Relaxed point defects in ZnSnN2 (I-42d)

Each is one defect in a periodic cell, named by the atoms that it adds and removes. Nearby atoms may have rearranged, and its site needn't be the most stable one. Unless it was free, the lattice is the bulk crystal's, which may come from another functional.

N in place of one Zn atom (N33Sn16Zn15, charge +1), loosely relaxed in r2SCAN:
64
Lattice="-9.4904 0 0 0 -9.4904 0 -4.7452 -4.7452 9.5746" pbc="T T T"
Sn -7.107 -7.151 0.047
Zn -9.49 -4.714 0.005
Zn -4.768 -4.713 0.012
Sn -2.527 -6.963 0.187
N -3.593 -8.336 1.216
N -5.877 -5.92 1.191
N -1.169 -5.888 1.233
N -8.316 -3.556 1.194
N -3.588 -3.562 1.184
N -1.221 -1.253 1.245
N -5.922 -1.183 1.196
N -8.304 -8.217 1.256
Sn -7.16 -9.472 2.347
Sn -2.341 -9.513 2.402
Zn -9.477 -7.124 2.401
Zn -4.776 -7.109 2.429
Sn -7.106 -4.745 2.376
Sn -2.385 -4.68 2.43
Zn -4.753 -2.362 2.377
Zn -9.462 -2.349 2.367
N -8.285 -10.694 3.595
N -3.566 -10.699 3.59
N -10.68 -8.283 3.597
N -5.946 -8.296 3.578
N -8.292 -5.923 3.594
N -3.548 -5.942 3.591
N -10.661 -3.509 3.597
N -5.927 -3.538 3.585
Sn -4.746 -9.466 4.741
Zn -7.135 -7.148 4.739
Zn -11.833 -11.832 4.75
Sn -9.483 -9.495 4.773
Zn -11.859 -7.12 4.783
Sn -9.496 -4.742 4.76
Sn -4.753 -4.749 4.768
Zn -7.107 -2.375 4.765
N -10.683 -10.677 5.989
N -5.939 -10.686 5.99
N -8.29 -8.312 5.985
N -3.539 -8.335 5.966
N -5.925 -5.965 5.95
N -10.677 -5.931 5.962
N -8.268 -3.565 5.988
N -3.505 -3.586 5.962
Zn -7.33 -5.024 6.929
Sn -4.524 -11.707 7.038
Sn -9.494 -11.879 7.174
Zn -11.832 -9.462 7.171
Zn -7.097 -9.467 7.166
Sn -9.533 -7.155 7.174
Sn -4.718 -7.136 7.172
Zn -11.824 -4.759 7.185
N -8.274 -10.667 8.343
N -12.972 -5.953 8.265
N -10.665 -13.056 8.379
N -13.013 -10.635 8.417
N -10.69 -8.33 8.396
N -5.927 -8.316 8.368
N -8.333 -5.94 8.365
N -5.602 -13.111 8.71
N -5.58 -4.779 8.743
Sn -11.893 -7.082 9.572
Sn -7.115 -7.122 9.571
Zn -9.511 -4.764 9.564

N in place of one Zn atom (N33Sn16Zn15, charge +3), loosely relaxed in r2SCAN:
64
Lattice="-9.4904 0 0 0 -9.4904 0 -4.7452 -4.7452 9.5746" pbc="T T T"
Zn -4.738 -4.785 0.019
Sn -2.269 -7.195 0.082
Sn -7.12 -2.346 0.078
Sn -2.389 -2.343 0.07
N -8.493 -8.573 0.724
N -3.543 -8.336 1.201
N -5.966 -5.989 1.2
N -1.14 -5.915 1.207
N -3.632 -3.589 1.189
N -8.343 -3.545 1.196
N -5.885 -1.17 1.195
N -1.222 -1.268 1.307
Sn -7.168 -9.571 2.351
Sn -2.371 -9.548 2.426
Zn -4.742 -7.15 2.372
Sn -7.146 -4.754 2.387
Sn -2.398 -4.731 2.392
Zn -9.536 -2.388 2.409
Zn -4.736 -2.379 2.421
Zn -9.657 -7.041 2.517
N -6.018 -8.294 3.52
N -8.327 -10.706 3.596
N -10.696 -8.302 3.621
N -8.331 -5.98 3.571
N -3.57 -5.98 3.565
N -10.697 -3.568 3.619
N -5.957 -3.549 3.57
N -3.608 -10.672 3.66
Sn -4.753 -4.757 4.73
Zn -11.843 -11.838 4.761
Sn -9.486 -9.489 4.808
Sn -4.808 -9.447 4.796
Zn -7.164 -7.154 4.759
Zn -2.4 -7.114 4.799
Sn -9.502 -4.758 4.791
Zn -7.113 -2.383 4.774
N -5.984 -5.913 5.927
N -3.526 -3.595 5.944
N -10.69 -10.668 6.018
N -5.98 -10.691 6.015
N -8.284 -8.317 6.027
N -3.612 -8.222 6.033
N -10.71 -5.947 6.012
N -8.261 -3.579 5.991
Sn -4.654 -11.831 7.087
Zn -11.88 -9.431 7.139
Zn -7.219 -4.895 7.076
Zn -11.75 -4.629 7.067
Sn -9.432 -11.85 7.176
Zn -7.106 -9.489 7.228
Sn -9.494 -7.126 7.209
Sn -4.868 -7.048 7.2
N -13.07 -10.62 8.34
N -10.655 -13.059 8.358
N -8.197 -10.746 8.421
N -10.745 -8.284 8.395
N -5.94 -8.278 8.42
N -8.303 -5.907 8.391
N -5.405 -13.323 8.6
N -13.274 -5.54 8.608
N -13.831 -13.938 9.215
Sn -11.842 -11.806 9.464
Zn -9.471 -14.22 9.569
Zn -4.752 -9.463 9.568

N in place of one Zn atom (N33Sn16Zn15, charge -1), loosely relaxed in r2SCAN:
64
Lattice="-9.4904 0 0 0 -9.4904 0 -4.7452 -4.7452 9.5746" pbc="T T T"
Sn -7.121 -7.121 0.027
Zn -4.702 -4.738 0.015
Sn -2.317 -2.249 0.007
Sn -2.413 -7.082 0.142
N -3.591 -8.348 1.242
N -5.869 -5.922 1.195
N -1.16 -5.875 1.228
N -8.301 -3.566 1.213
N -3.567 -3.516 1.161
N -5.915 -1.194 1.198
N -8.293 -8.201 1.259
N -1.205 -1.299 1.386
Sn -7.159 -9.478 2.338
Sn -2.348 -9.527 2.436
Zn -9.484 -7.119 2.391
Zn -4.756 -7.127 2.414
Sn -7.094 -4.76 2.385
Sn -2.374 -4.664 2.39
Zn -9.452 -2.385 2.419
Zn -4.734 -2.354 2.38
N -8.267 -10.697 3.608
N -3.583 -10.693 3.639
N -10.674 -8.277 3.612
N -5.939 -8.312 3.569
N -8.291 -5.932 3.596
N -3.534 -5.932 3.568
N -10.668 -3.538 3.631
N -5.923 -3.533 3.582
Zn -7.134 -7.17 4.724
Zn -11.851 -11.85 4.779
Zn -7.089 -11.86 4.785
Sn -9.475 -9.499 4.776
Sn -4.76 -9.462 4.796
Zn -2.376 -7.119 4.788
Sn -9.497 -4.762 4.775
Sn -4.732 -4.744 4.756
N -5.94 -5.995 5.87
N -10.672 -10.678 5.991
N -5.945 -10.668 6.006
N -8.281 -8.324 5.99
N -3.556 -8.292 5.987
N -10.673 -5.948 5.966
N -8.277 -3.569 5.981
N -3.512 -3.588 5.973
Zn -7.3 -5.01 6.937
Sn -4.637 -11.804 7.129
Sn -9.46 -11.853 7.193
Zn -11.859 -9.467 7.171
Zn -7.074 -9.45 7.216
Sn -9.541 -7.183 7.175
Sn -4.709 -7.027 7.209
Zn -11.81 -4.749 7.194
N -12.873 -5.972 8.289
N -8.379 -5.945 8.345
N -10.652 -13.034 8.386
N -8.241 -10.68 8.384
N -13.026 -10.622 8.395
N -10.659 -8.386 8.401
N -5.919 -8.241 8.38
N -5.837 -4.77 8.421
N -5.835 -13.032 8.487
Zn -4.748 -9.436 9.568
Sn -11.859 -7.13 9.57
Zn -9.509 -4.756 9.572

N in place of one Zn atom (N33Sn16Zn15, charge -3), loosely relaxed in r2SCAN:
64
Lattice="-9.4904 0 0 0 -9.4904 0 -4.7452 -4.7452 9.5746" pbc="T T T"
Sn -7.114 -7.079 0.016
Zn -4.664 -4.755 0.022
Sn -7.048 -2.387 0.007
N -3.54 -8.271 1.207
N -5.867 -5.904 1.217
N -8.277 -3.532 1.226
N -3.577 -3.491 1.158
N -5.878 -1.165 1.207
N -8.272 -8.178 1.259
N -1.146 -5.835 1.261
N -1.281 -1.329 1.502
Sn -7.133 -9.459 2.332
Sn -2.385 -9.465 2.447
Zn -9.487 -7.089 2.376
Zn -4.71 -7.104 2.392
Sn -7.075 -4.73 2.405
Sn -2.384 -4.651 2.372
Zn -9.451 -2.373 2.438
Zn -4.694 -2.32 2.397
N -8.253 -10.671 3.602
N -5.913 -8.306 3.56
N -10.67 -8.244 3.622
N -8.284 -5.906 3.594
N -3.544 -5.884 3.579
N -10.703 -3.509 3.641
N -5.908 -3.497 3.595
N -3.586 -10.65 3.67
Zn -7.115 -7.162 4.701
Sn -9.524 -4.742 4.747
Zn -11.881 -11.819 4.83
Zn -7.07 -11.824 4.807
Sn -9.468 -9.478 4.765
Sn -4.775 -9.456 4.845
Zn -2.406 -7.089 4.786
Sn -4.717 -4.692 4.798
N -5.933 -5.999 5.816
N -10.678 -5.929 5.946
N -8.32 -3.533 5.938
N -10.652 -10.651 5.987
N -5.946 -10.66 6.03
N -8.283 -8.298 5.985
N -3.563 -8.259 5.998
N -3.54 -3.514 6.027
Zn -7.39 -5.038 6.842
Sn -9.441 -11.814 7.208
Zn -11.886 -9.469 7.16
Zn -7.075 -9.447 7.236
Sn -9.584 -7.188 7.169
Sn -4.714 -6.963 7.244
Zn -11.799 -4.681 7.177
Sn -4.813 -11.891 7.337
N -12.727 -6.008 8.241
N -6.158 -4.18 8.179
N -8.45 -5.963 8.335
N -10.639 -12.999 8.388
N -8.231 -10.67 8.409
N -12.993 -10.587 8.384
N -10.65 -8.425 8.406
N -5.908 -8.238 8.394
N -5.813 -5.315 8.485
Zn -9.475 -14.193 9.568
Sn -6.926 -11.911 9.552
Zn -14.228 -9.441 9.571
Sn -7.055 -6.945 9.571

N in place of one Zn atom (N33Sn16Zn15, charge -2, atomic moments summing to 0.7 μB), loosely relaxed in r2SCAN:
64
Lattice="-9.4904 0 0 0 -9.4904 0 -4.7452 -4.7452 9.5746" pbc="T T T"
Zn -9.443 -4.693 0.005
Sn -2.413 -2.4 0.01
N -3.507 -8.221 1.142
N -8.301 -8.194 1.228
N -5.904 -5.923 1.175
N -3.635 -3.6 1.191
N -8.275 -3.518 1.21
N -5.875 -1.151 1.19
N -1.128 -5.833 1.251
N -1.409 -1.454 1.471
Sn -7.14 -9.443 2.32
Zn -4.719 -7.09 2.347
Sn -2.391 -9.462 2.383
Zn -9.466 -7.087 2.384
Sn -7.075 -4.734 2.38
Sn -2.383 -4.693 2.415
Zn -9.478 -2.378 2.41
Zn -4.726 -2.344 2.396
N -5.923 -8.253 3.527
N -8.277 -10.669 3.562
N -3.585 -10.648 3.608
N -10.678 -8.257 3.575
N -8.263 -5.906 3.593
N -3.568 -5.907 3.604
N -10.692 -3.529 3.647
N -5.916 -3.524 3.599
Sn -9.473 -9.47 4.739
Zn -7.091 -7.124 4.74
Zn -7.086 -11.816 4.77
Zn -2.397 -11.807 4.8
Sn -4.766 -9.435 4.757
Zn -2.381 -7.097 4.779
Sn -9.476 -4.732 4.762
Sn -4.727 -4.693 4.829
N -5.97 -10.589 5.933
N -10.667 -5.909 5.933
N -10.655 -10.648 5.961
N -8.296 -8.276 5.955
N -3.545 -8.296 5.953
N -5.913 -5.965 5.955
N -8.276 -3.533 5.972
N -3.573 -3.465 6.028
Zn -7.285 -4.939 6.985
Zn -11.856 -9.47 7.147
Zn -11.832 -4.666 7.137
Sn -9.464 -11.823 7.18
Zn -7.107 -9.444 7.154
Sn -9.566 -7.153 7.153
Sn -4.684 -7.085 7.216
Sn -4.88 -11.788 7.277
N -12.725 -6.057 8.147
N -10.649 -13.017 8.366
N -13.011 -10.581 8.352
N -8.259 -10.648 8.362
N -10.641 -8.388 8.388
N -5.918 -8.291 8.379
N -8.377 -5.979 8.356
N -6.209 -4.337 8.631
N -5.441 -5.1 9.091
Sn -6.932 -11.798 9.506
Zn -9.458 -14.183 9.557
Sn -11.893 -11.844 9.551
Zn -9.474 -9.538 9.563
Sn -11.803 -7.109 9.563

N in place of one Sn atom (N33Sn15Zn16, charge +1), loosely relaxed in r2SCAN:
64
Lattice="-9.4904 0 0 0 -9.4904 0 -4.7452 -4.7452 9.5746" pbc="T T T"
Sn -7.124 -7.121 0.016
Sn -2.379 -7.141 0.02
Zn -4.761 -4.752 0.034
Sn -7.149 -2.337 0.024
Zn -0.019 -0.007 0.003
N -3.614 -8.354 1.147
N -8.359 -8.293 1.209
N -5.939 -5.934 1.221
N -1.177 -5.899 1.161
N -8.358 -3.512 1.238
N -3.612 -3.541 1.219
N -1.197 -1.196 1.189
N -6.037 -1.136 1.297
Sn -2.332 -9.438 2.429
Zn -9.546 -7.123 2.425
Zn -4.743 -7.145 2.372
Sn -2.406 -4.767 2.388
Sn -7.142 -4.733 2.403
Zn -9.633 -2.415 2.384
Zn -4.769 -2.332 2.407
Sn -7.256 -9.424 2.532
N -10.743 -8.173 3.529
N -3.54 -10.685 3.59
N -5.924 -8.299 3.608
N -8.31 -5.953 3.6
N -3.614 -5.935 3.588
N -10.688 -3.581 3.605
N -5.991 -3.49 3.604
N -8.589 -10.413 4.053
Zn -11.785 -11.793 4.709
Zn -2.378 -7.16 4.735
Zn -7.104 -7.121 4.703
Sn -4.728 -9.506 4.785
Sn -9.509 -4.784 4.803
Sn -4.761 -4.709 4.78
Zn -7.117 -11.912 4.897
N -9.184 -9.758 5.105
N -10.265 -10.399 5.735
N -8.527 -8.711 5.731
N -5.937 -10.692 5.986
N -3.553 -8.307 5.983
N -10.713 -5.977 5.976
N -5.986 -5.939 5.964
N -8.315 -3.584 6.001
N -3.496 -3.515 5.952
Sn -9.573 -7.278 7.087
Sn -4.725 -11.881 7.188
Sn -9.449 -11.829 7.175
Zn -7.065 -9.575 7.214
Zn -11.854 -9.423 7.16
Sn -4.756 -7.107 7.163
Zn -11.859 -4.751 7.163
Zn -7.153 -4.786 7.202
N -10.69 -13.021 8.33
N -13.007 -10.648 8.34
N -5.969 -8.309 8.341
N -8.392 -6.024 8.296
N -5.945 -13.077 8.365
N -8.3 -10.645 8.396
N -10.714 -8.341 8.425
N -13.064 -5.902 8.362
Zn -4.75 -9.473 9.553
Sn -7.167 -7.125 9.564
Zn -9.548 -4.773 9.558

N in place of one Sn atom (N33Sn15Zn16, charge -1), loosely relaxed in r2SCAN:
64
Lattice="-9.4904 0 0 0 -9.4904 0 -4.7452 -4.7452 9.5746" pbc="T T T"
Zn -9.49 -9.492 0.007
Zn -4.692 -9.489 0.027
Sn -7.112 -7.125 0.001
Sn -2.381 -7.146 0
Sn -7.104 -2.36 0.003
Sn -2.399 -2.376 0.004
N -8.326 -3.615 1.112
N -8.327 -8.306 1.219
N -1.182 -5.973 1.227
N -5.895 -5.95 1.204
N -3.579 -3.574 1.202
N -5.87 -1.174 1.165
N -1.152 -1.215 1.193
N -3.444 -8.356 1.306
Sn -7.163 -9.57 2.423
Zn -4.731 -7.168 2.389
Zn -9.386 -7.045 2.379
Sn -2.39 -4.766 2.405
Sn -7.089 -4.7 2.363
Zn -9.465 -2.406 2.388
Zn -4.729 -2.348 2.392
Sn -2.174 -9.525 2.55
N -8.216 -10.888 3.454
N -3.526 -10.676 3.604
N -5.957 -8.307 3.58
N -3.538 -6.008 3.608
N -8.292 -5.881 3.586
N -10.708 -3.552 3.573
N -5.878 -3.565 3.583
N -10.359 -8.29 4.004
N -9.501 -9.014 4.746
Zn -7.143 -7.115 4.693
Zn -11.824 -11.844 4.828
Zn -7.153 -11.836 4.758
Sn -4.742 -9.483 4.774
Sn -4.754 -4.79 4.79
Sn -9.489 -4.681 4.789
Zn -11.865 -7.05 4.909
N -8.665 -8.407 5.65
N -10.81 -10.681 6.025
N -5.948 -10.672 5.962
N -3.557 -8.291 5.993
N -6.004 -5.983 5.967
N -10.719 -5.823 6.009
N -3.579 -3.59 5.988
N -8.281 -3.541 6.003
Sn -9.546 -11.792 7.109
Zn -7.215 -9.559 7.073
Sn -9.544 -7.091 7.12
Sn -4.754 -11.866 7.169
Zn -11.852 -9.503 7.167
Sn -4.783 -7.133 7.192
Zn -11.873 -4.688 7.234
Zn -7.136 -4.742 7.168
N -6.03 -8.354 8.317
N -8.305 -5.941 8.342
N -10.628 -13.062 8.423
N -5.936 -13.08 8.372
N -13.082 -10.681 8.395
N -8.31 -10.67 8.37
N -10.668 -8.304 8.361
N -13.072 -5.928 8.377
Zn -4.788 -9.52 9.539
Zn -9.493 -9.493 9.557

N in place of one Sn atom (N33Sn15Zn16, charge -3), loosely relaxed in r2SCAN:
64
Lattice="-9.4904 0 0 0 -9.4904 0 -4.7452 -4.7452 9.5746" pbc="T T T"
Zn -0.029 -9.455 0.038
Zn -0.06 -4.686 0.029
Sn -7.15 -2.327 0
Sn -2.43 -2.3 0.016
N -3.587 -8.305 1.173
N -8.321 -8.236 1.179
N -5.925 -5.885 1.198
N -1.229 -5.88 1.162
N -8.373 -3.478 1.243
N -3.604 -3.527 1.204
N -1.177 -1.168 1.238
N -5.971 -1.146 1.218
Zn -4.695 -7.086 2.347
Sn -7.124 -9.389 2.401
Zn -9.562 -7.125 2.409
Sn -7.159 -4.714 2.379
Sn -2.405 -4.728 2.402
Zn -4.768 -2.326 2.388
Sn -2.313 -9.405 2.476
Zn -9.549 -2.312 2.499
N -5.832 -8.252 3.534
N -3.568 -10.685 3.563
N -10.702 -8.169 3.568
N -8.324 -5.929 3.578
N -3.589 -5.919 3.595
N -10.694 -3.554 3.612
N -5.943 -3.546 3.582
N -8.252 -10.618 3.67
Zn -7.183 -7.199 4.68
Zn -2.383 -11.838 4.803
Sn -4.714 -9.487 4.785
Zn -11.806 -7.149 4.793
Sn -9.53 -4.782 4.827
Sn -4.797 -4.783 4.799
Zn -7.03 -2.486 4.886
N -8.413 -10.137 4.961
N -7.938 -9.041 5.374
N -5.858 -10.714 6.005
N -3.594 -8.255 6.004
N -6.065 -5.975 5.956
N -10.757 -5.897 6.035
N -8.323 -3.568 5.996
N -3.599 -3.616 5.988
N -10.977 -10.719 6.081
Sn -9.568 -11.73 7.043
Sn -9.412 -7.24 7.035
Sn -4.682 -11.87 7.218
Zn -7.093 -9.539 7.204
Zn -11.874 -9.435 7.183
Sn -4.799 -7.081 7.176
Zn -7.196 -4.752 7.212
Zn -11.857 -4.715 7.207
N -8.34 -10.639 8.346
N -5.949 -13.052 8.375
N -10.667 -13.023 8.378
N -10.725 -8.259 8.398
N -5.998 -8.274 8.372
N -13.113 -5.882 8.39
N -8.37 -5.876 8.415
N -13.117 -10.599 8.456
Sn -11.848 -11.81 9.543
Zn -9.518 -9.434 9.533
Zn -9.525 -14.202 9.557
Sn -7.166 -11.853 9.554

N in place of one Sn atom (N33Sn15Zn16, charge +2, atomic moments summing to 0.7 μB), loosely relaxed in r2SCAN:
64
Lattice="-9.4904 0 0 0 -9.4904 0 -4.7452 -4.7452 9.5746" pbc="T T T"
Sn -7.122 -7.124 0.013
Sn -2.375 -7.136 0.003
Zn -4.764 -4.753 0.037
Sn -7.146 -2.337 0.035
N -3.617 -8.339 1.146
N -8.354 -8.301 1.213
N -5.941 -5.936 1.219
N -1.186 -5.902 1.168
N -8.356 -3.521 1.237
N -3.613 -3.538 1.216
N -1.188 -1.202 1.181
N -6.023 -1.138 1.301
Sn -2.394 -9.501 2.367
Zn -9.496 -7.078 2.373
Zn -4.753 -7.136 2.372
Sn -2.41 -4.754 2.387
Sn -7.134 -4.731 2.403
Zn -9.636 -2.438 2.369
Zn -4.772 -2.342 2.413
Sn -7.232 -9.423 2.529
N -10.853 -8.057 3.406
N -3.537 -10.689 3.607
N -5.915 -8.296 3.614
N -8.304 -5.955 3.603
N -3.613 -5.933 3.582
N -10.685 -3.583 3.606
N -5.983 -3.496 3.609
N -8.61 -10.387 4.049
Zn -11.789 -11.819 4.715
Zn -7.085 -7.109 4.704
Sn -4.734 -9.506 4.798
Zn -2.422 -7.117 4.774
Sn -9.503 -4.782 4.803
Sn -4.758 -4.712 4.787
Zn -7.107 -2.433 4.902
N -9.147 -9.784 5.148
N -8.535 -8.698 5.727
N -10.246 -10.406 5.754
N -5.945 -10.693 5.988
N -3.546 -8.312 5.988
N -10.704 -5.982 5.973
N -5.978 -5.942 5.97
N -8.312 -3.581 6.001
N -3.493 -3.521 5.957
Sn -9.575 -7.275 7.106
Sn -4.727 -11.887 7.187
Sn -9.446 -11.841 7.185
Zn -7.056 -9.581 7.23
Zn -11.87 -9.421 7.193
Sn -4.751 -7.107 7.171
Zn -11.856 -4.759 7.164
Zn -7.148 -4.789 7.201
N -10.69 -13.029 8.333
N -13.016 -10.657 8.347
N -5.961 -8.314 8.345
N -8.386 -6.02 8.298
N -5.943 -13.084 8.366
N -8.305 -10.643 8.396
N -10.715 -8.342 8.433
N -13.057 -5.904 8.367
Zn -4.745 -9.475 9.554
Sn -7.166 -7.136 9.554
Zn -9.549 -4.778 9.551
Zn -4.754 -4.753 9.571

N in place of one Sn atom (N33Sn15Zn16, charge -2, atomic moments summing to 0.7 μB), loosely relaxed in r2SCAN:
64
Lattice="-9.4904 0 0 0 -9.4904 0 -4.7452 -4.7452 9.5746" pbc="T T T"
Zn -0.022 -9.464 0.024
Zn -0.045 -4.699 0.036
Sn -7.153 -2.325 0.001
Sn -2.413 -2.327 0.017
N -3.583 -8.335 1.148
N -8.324 -8.251 1.179
N -5.922 -5.902 1.194
N -1.228 -5.887 1.159
N -3.602 -3.532 1.206
N -5.975 -1.151 1.224
N -1.169 -1.176 1.228
N -8.366 -3.471 1.25
Zn -4.684 -7.102 2.335
Sn -7.128 -9.385 2.413
Zn -9.555 -7.123 2.4
Sn -7.146 -4.717 2.371
Sn -2.399 -4.733 2.401
Zn -4.765 -2.328 2.389
Sn -2.311 -9.42 2.466
Zn -9.555 -2.313 2.498
N -5.819 -8.263 3.534
N -10.709 -8.165 3.546
N -3.561 -10.695 3.56
N -8.312 -5.93 3.567
N -3.596 -5.917 3.588
N -10.686 -3.555 3.612
N -5.961 -3.525 3.583
N -8.256 -10.49 3.821
Zn -7.12 -7.166 4.639
Zn -2.379 -11.843 4.799
Sn -4.699 -9.494 4.783
Zn -11.832 -7.164 4.757
Sn -9.502 -4.77 4.81
Sn -4.803 -4.77 4.786
Zn -7.049 -2.447 4.886
N -8.484 -9.964 5.063
N -8.059 -8.816 5.484
N -6.061 -5.966 5.95
N -5.865 -10.705 6.001
N -3.589 -8.256 6
N -10.717 -5.94 5.997
N -3.589 -3.628 5.982
N -8.323 -3.549 5.992
N -10.984 -10.72 6.078
Sn -9.575 -11.726 7.047
Sn -9.492 -7.269 7.071
Sn -4.687 -11.885 7.208
Zn -7.04 -9.574 7.233
Zn -11.912 -9.464 7.183
Sn -4.798 -7.082 7.165
Zn -11.848 -4.736 7.187
Zn -7.192 -4.748 7.194
N -8.332 -10.641 8.344
N -5.952 -13.07 8.365
N -10.664 -13.045 8.362
N -10.733 -8.304 8.41
N -5.977 -8.282 8.374
N -8.367 -5.952 8.354
N -13.099 -5.89 8.373
N -13.122 -10.624 8.459
Sn -7.158 -11.863 9.547
Sn -11.846 -11.837 9.54
Zn -9.524 -4.732 9.539
Zn -9.498 -9.465 9.556

Zn in place of one N atom (N31Sn16Zn17, charge +1), loosely relaxed in r2SCAN:
64
Lattice="-9.4904 0 0 0 -9.4904 0 -4.7452 -4.7452 9.5746" pbc="T T T"
Sn -2.391 -7.097 0.002
Zn -4.783 -4.761 0.008
Sn -7.094 -2.376 0.026
Sn -7.352 -7.17 0.077
N -3.597 -8.287 1.183
N -5.976 -5.974 1.183
N -1.212 -5.865 1.18
N -8.317 -3.554 1.207
N -3.578 -3.525 1.177
N -5.839 -1.242 1.218
N -1.099 -1.093 1.182
Zn -9.213 -8.909 1.692
Sn -2.468 -9.5 2.377
Zn -4.783 -7.112 2.383
Sn -7.094 -4.731 2.396
Sn -2.42 -4.69 2.397
Zn -9.446 -2.401 2.437
Zn -4.731 -2.414 2.429
Sn -7.023 -9.629 2.511
Zn -9.658 -6.716 2.595
N -10.51 -8.378 3.42
N -3.54 -10.722 3.608
N -5.879 -8.306 3.627
N -3.548 -5.96 3.575
N -5.907 -3.569 3.626
N -10.69 -3.53 3.589
N -8.253 -10.861 3.73
N -8.278 -5.882 3.658
Zn -11.848 -11.872 4.82
Sn -9.423 -9.569 4.818
Sn -4.711 -9.51 4.809
Zn -11.854 -7.074 4.781
Zn -7.105 -7.144 4.791
Sn -4.728 -4.774 4.812
Sn -9.5 -4.674 4.839
Zn -7.074 -2.461 4.903
N -3.454 -8.316 5.933
N -10.694 -10.68 6
N -5.939 -10.659 5.995
N -8.284 -8.307 5.987
N -5.934 -5.959 6.001
N -10.683 -5.937 5.969
N -3.537 -3.569 5.997
N -8.333 -3.557 6.08
Sn -4.715 -7.202 7.122
Zn -7.164 -4.783 7.145
Sn -4.714 -11.818 7.166
Zn -11.82 -9.483 7.194
Zn -7.127 -9.499 7.189
Sn -9.488 -7.124 7.18
Zn -11.839 -4.737 7.179
Sn -9.551 -11.857 7.27
N -6.006 -13.001 8.285
N -13.054 -10.587 8.336
N -13.016 -5.985 8.316
N -8.32 -10.638 8.4
N -10.666 -8.309 8.39
N -5.922 -8.319 8.372
N -8.311 -5.913 8.388
N -10.763 -13.053 8.451
Zn -4.926 -4.897 9.053
Zn -14.218 -9.468 9.561
Sn -7.107 -7.114 9.552
Zn -9.528 -4.741 9.567

Zn in place of one N atom (N31Sn16Zn17, charge +3), loosely relaxed in r2SCAN:
64
Lattice="-9.4904 0 0 0 -9.4904 0 -4.7452 -4.7452 9.5746" pbc="T T T"
Sn -7.108 -7.167 0.047
Sn -2.397 -7.093 0.011
Zn -4.757 -4.742 0.001
Sn -7.116 -2.381 0.006
N -3.632 -8.274 1.175
N -5.923 -5.943 1.219
N -1.195 -5.897 1.197
N -8.317 -3.561 1.196
N -3.57 -3.537 1.183
N -5.837 -1.226 1.162
N -1.178 -1.126 1.199
Zn -9.338 -9.265 1.994
Sn -6.848 -9.468 2.393
Sn -2.565 -9.513 2.383
Zn -4.716 -7.058 2.417
Sn -7.117 -4.738 2.401
Sn -2.395 -4.694 2.404
Zn -9.476 -2.467 2.402
Zn -4.748 -2.429 2.408
Zn -9.687 -6.809 2.604
N -8.311 -10.589 3.486
N -10.599 -8.397 3.457
N -3.598 -10.735 3.624
N -8.297 -5.924 3.63
N -3.53 -5.928 3.604
N -10.677 -3.519 3.601
N -5.942 -3.546 3.601
N -5.846 -8.24 3.652
Zn -11.864 -11.873 4.811
Zn -7.096 -11.86 4.79
Zn -11.867 -7.082 4.804
Zn -7.118 -7.116 4.812
Sn -9.495 -4.7 4.824
Sn -4.744 -4.739 4.8
Sn -9.469 -9.51 4.874
Sn -4.72 -9.505 4.851
N -10.702 -10.69 6
N -5.964 -10.667 5.998
N -8.279 -8.295 6.002
N -3.461 -8.329 5.984
N -10.681 -5.936 5.973
N -5.935 -5.938 5.988
N -3.545 -3.558 5.996
N -8.297 -3.511 5.985
Sn -4.726 -7.167 7.132
Zn -7.145 -4.744 7.12
Sn -9.5 -11.855 7.219
Sn -4.735 -11.846 7.173
Zn -11.828 -9.51 7.228
Zn -7.124 -9.496 7.199
Sn -9.495 -7.116 7.192
Zn -11.855 -4.743 7.155
N -5.985 -13.012 8.339
N -13.033 -5.947 8.339
N -10.691 -13.094 8.388
N -13.037 -10.703 8.432
N -8.32 -10.642 8.396
N -10.672 -8.316 8.396
N -5.899 -8.337 8.37
N -8.273 -5.911 8.353
Zn -4.96 -4.919 9.151
Sn -7.117 -7.149 9.527
Zn -9.463 -4.76 9.513
Zn -14.217 -9.493 9.573

Zn in place of one N atom (N31Sn16Zn17, charge -1), loosely relaxed in r2SCAN:
64
Lattice="-9.4904 0 0 0 -9.4904 0 -4.7452 -4.7452 9.5746" pbc="T T T"
Zn -4.734 -9.487 0.008
Sn -2.293 -7.13 0.047
Sn -7.082 -2.369 0.008
Zn -8.918 -8.211 1.12
N -3.543 -8.309 1.202
N -5.851 -5.906 1.175
N -1.181 -5.842 1.248
N -8.286 -3.561 1.196
N -3.659 -3.547 1.206
N -1.213 -1.313 1.171
N -5.893 -1.186 1.209
Sn -7.154 -9.482 2.398
Sn -2.308 -9.492 2.367
Zn -4.736 -7.12 2.382
Sn -7.09 -4.772 2.372
Sn -2.431 -4.666 2.409
Zn -9.45 -2.389 2.4
Zn -4.762 -2.348 2.425
Zn -9.82 -6.903 2.771
N -3.513 -10.697 3.572
N -5.904 -8.29 3.592
N -8.31 -5.925 3.62
N -3.556 -5.931 3.601
N -5.922 -3.573 3.596
N -10.684 -3.513 3.601
N -8.265 -10.783 3.652
N -10.774 -8.334 3.756
Zn -11.84 -11.836 4.814
Sn -9.443 -9.532 4.789
Sn -4.708 -9.494 4.752
Zn -7.098 -7.139 4.773
Zn -2.421 -7.072 4.845
Sn -9.488 -4.677 4.808
Sn -4.74 -4.745 4.814
Zn -7.057 -2.398 4.806
N -10.638 -10.687 6.006
N -5.904 -10.674 5.964
N -8.264 -8.312 5.981
N -3.53 -8.3 5.968
N -5.937 -5.956 5.989
N -10.68 -5.904 5.976
N -8.243 -3.564 5.985
N -3.518 -3.558 5.99
Zn -11.807 -9.454 7.131
Sn -9.477 -7.109 7.148
Zn -7.138 -4.778 7.138
Sn -9.403 -11.846 7.188
Sn -4.686 -11.821 7.182
Zn -7.085 -9.515 7.159
Sn -4.752 -7.185 7.159
Zn -11.832 -4.716 7.196
N -10.575 -13.063 8.325
N -5.947 -13.053 8.289
N -12.996 -10.552 8.293
N -13.047 -5.949 8.349
N -8.227 -10.661 8.407
N -5.928 -8.354 8.384
N -10.649 -8.298 8.357
N -8.296 -5.928 8.368
Zn -5.066 -5.059 9.261
Sn -11.81 -11.853 9.509
Zn -9.478 -9.498 9.54
Zn -14.184 -9.495 9.572
Sn -7.188 -7.207 9.554
